Relaxed surfaces of Ta4C3N (Pm-3m)

Miller indices refer to the conventional cell with roughly a = 4.5 Å. A slab's termination, or an adsorbate's site, needn't be the most stable one. Unless it was free, the lattice is the bulk crystal's, which may come from another functional.

A (100) slab with CNTa2 beyond the crystal's formula (C7N3Ta10), relaxed in r2SCAN:
20
Lattice="4.4449 0 0 0 4.4449 0 0 0 23.7899" pbc="T T F"
C 0 0 7.293
N 2.222 2.222 7.408
Ta 2.222 0 7.595
Ta 0 2.222 7.595
Ta 2.222 2.222 9.646
Ta 0 0 9.699
C 2.222 0 9.679
C 0 2.222 9.679
C 0 0 11.895
Ta 2.222 0 11.895
Ta 0 2.222 11.895
N 2.222 2.222 11.895
Ta 0 0 14.09
C 2.222 0 14.111
C 0 2.222 14.111
Ta 2.222 2.222 14.144
Ta 2.222 0 16.195
Ta 0 2.222 16.195
N 2.222 2.222 16.382
C 0 0 16.497
